Computed properties of Ni6Cu2SnPb11 (Pm)

Ni6Cu2SnPb11 was modelled from Ni3AuSn6 (R-3m; itself a constructed crystal) by replacing 91.7% of the Sn by Pb in an ordered pattern, then replacing Au by Cu.

How was it computed?
We optimised the atoms and lattice with plane-wave r2SCAN, keeping the symmetry. For comparison we relaxed it with the hybrid HSE06.

Computing times, on virtual CPUs of a shared AMD EPYC server
Method | k-points | One run
r2SCAN | 8×5×3 | 2.7 min on 4 CPUs
r2SCAN+rVV10 | 8×5×3 | 2.7 min on 2 CPUs
HSE06 | 8×5×3 | 2.3 min on 16 CPUs
One run is the wall time to compute the 20-atom cell from scratch, at fixed geometry with those k-points, plus any analysis of its bands, orbitals and charges, which differs between methods.

The properties listed below are for a state with no moment on Ni. HSE06 tends to make a metal's bands too wide and its moments too large, so a GGA is often nearer to measurement. The density of states is a broadened average over interpolated bands, and can be 20% or more from the value at the Fermi level itself. The k-mesh alone can make changes of about 3% in the density of states, so its trend here is hardly resolved.

Where are the atoms?
The crystal is monoclinic (Pm). Its primitive cell in POSCAR format:
Ni6Cu2SnPb11
1.0
-2.1879 -3.7896 0
-6.6068 3.8144 -0.0043
2.1962 -1.2679 -12.8705
Ni Pb Sn Cu
6 11 1 2
Direct
0 0.0056 0.9904
0.5 0.4893 0.9968
0.5 0.0677 0.7008
0 0.5667 0.6958
0 0.4341 0.3065
0.5 0.9353 0.3071
0 0.9248 0.7719
0.5 0.4228 0.7703
0.5 0.5782 0.2294
0 0.0755 0.2315
0 0.7987 0.4005
0.5 0.3001 0.3999
0.5 0.7019 0.6011
0 0.2003 0.6016
0 0.6387 0.9195
0 0.3543 0.0799
0.5 0.8631 0.0771
0.5 0.1419 0.9163
0 0.4999 0.5011
0.5 0.001 0.5024

What does the calculation predict?
Formation energy (eV/atom): r2SCAN gives 0.101, HSE06 gives 0.065
Volume per atom (Å³): r2SCAN gives 21.48, HSE06 gives 21.41
Density of states within 0.4 eV of E_F (states/eV per atom): r2SCAN gives 0.49, HSE06 gives 0.40

It has no band gap in r2SCAN. It has none in HSE06 either.

What is known of its stability?
At 0 K, the machine-learned potential MACE-MPA-0 finds no imaginary vibration in a supercell of 40 atoms. In r2SCAN it is unstable against its elements.